Relaxed structures: CuScF4

In CuScF4 at 4 GPa, every Sc atom was replaced by Ga or In. Each began in the structure of CuScF4, and the atoms and the lattice relaxed at 4 GPa within its symmetry.

CuScF4 (P-43m), at 4 GPa, relaxed in r2SCAN (VASP):
{"group": "P-43m", "cell": {"a": 4.471}, "sites": [["Cu", "1b", 0.5, 0.5, 0.5], ["F", "4e", 0.2454, 0.2454, 0.2454], ["Sc", "1a", 0, 0, 0]]}
